Relaxed point defects in RbBa7Hf8N16 (Amm2)

Each is one defect in a periodic cell, named by the atoms that it adds and removes. Nearby atoms may have rearranged, and its site needn't be the most stable one. Unless it was free, the lattice is the bulk crystal's, which may come from another functional.

One N vacancy (Ba21Hf24N47Rb3), relaxed in r2SCAN:
95
Lattice="0 8.2386 -8.4655 0 -16.4771 0 -12.3808 0 0" pbc="T T T"
Ba -10.317 -1.964 -7.297
Ba -6.173 -1.981 -7.278
Ba -2.081 -1.981 -7.278
Ba -6.194 1.965 -7.268
Ba -2.06 1.965 -7.268
Ba -10.317 -6.14 -7.235
Ba -6.188 -6.139 -7.172
Ba -2.066 -6.139 -7.172
Ba -10.317 6.162 -7.158
Ba -10.317 1.995 -7.082
Ba -6.155 6.179 -7.123
Ba -2.099 6.179 -7.123
N -8.241 -8.252 -6.932
N -0.013 -8.252 -6.932
N -4.127 -8.224 -6.906
N -12.364 -4.078 -6.944
N -8.27 -4.078 -6.944
N -4.127 -4.094 -6.932
N -12.359 4.057 -6.949
N -8.276 4.057 -6.949
N -4.127 4.087 -6.945
N -12.342 0.03 -6.837
N -8.292 0.03 -6.837
N -4.127 -0.02 -6.839
Hf -8.237 -8.257 -4.953
Hf -0.017 -8.257 -4.953
Hf -8.253 -4.079 -4.97
Hf -4.127 -4.098 -4.954
Hf -0.001 -4.079 -4.97
Hf -8.248 4.089 -4.963
Hf -4.127 4.083 -4.964
Hf -0.006 4.089 -4.963
Hf -4.127 -8.223 -4.918
Hf -12.378 -0.007 -4.879
Hf -8.256 -0.007 -4.879
Hf -4.127 -0.009 -4.885
N -8.253 -10.322 -4.273
N -4.127 -10.316 -4.276
N 0 -10.322 -4.273
N -12.338 -6.162 -4.285
N -8.297 -6.162 -4.285
N -6.206 -4.108 -4.28
N -2.048 -4.108 -4.28
N -10.317 4.096 -4.268
N -6.189 4.099 -4.261
N -2.065 4.099 -4.261
N -10.317 -8.218 -4.22
N -6.198 -8.23 -4.213
N -2.055 -8.23 -4.213
N -4.127 -6.146 -4.188
N -10.317 -4.137 -4.209
N -12.375 -2.07 -4.158
N -8.259 -2.07 -4.158
N -6.192 -0.014 -4.161
N -2.061 -0.014 -4.161
N -4.127 2.047 -4.168
N -12.375 2.052 -4.171
N -8.26 2.052 -4.171
N -4.127 -2.074 -4.145
N -10.317 -0.004 -4.144
Hf -10.317 -6.178 -3.672
Hf -10.317 -10.336 -3.519
Hf -6.184 -10.332 -3.511
Hf -2.07 -10.332 -3.511
Hf -6.207 -6.144 -3.503
Hf -2.047 -6.144 -3.503
Hf -10.317 -2.066 -3.46
Hf -6.19 -2.068 -3.481
Hf -2.063 -2.068 -3.481
Hf -10.317 2.057 -3.46
Hf -6.188 2.051 -3.477
Hf -2.066 2.051 -3.477
N -10.317 -10.487 -1.568
N -6.194 -10.499 -1.553
N -2.06 -10.499 -1.553
N -6.261 -5.955 -1.551
N -1.993 -5.955 -1.551
N -10.317 -14.453 -1.483
N -6.183 -14.47 -1.495
N -2.071 -14.47 -1.495
N -10.317 -2.083 -1.481
N -6.231 -2.094 -1.486
N -2.023 -2.094 -1.486
Rb -4.127 -8.229 -1.36
Ba -8.247 -12.324 -1.271
Ba -4.127 -12.331 -1.27
Ba -0.007 -12.324 -1.271
Rb -8.18 -8.312 -1.349
Rb -0.074 -8.312 -1.349
Ba -4.127 -4.174 -1.257
Ba -4.127 0.017 -1.25
Ba -8.127 -3.991 -1.232
Ba -0.127 -3.991 -1.232
Ba -8.246 0.025 -1.249
Ba -0.008 0.025 -1.249
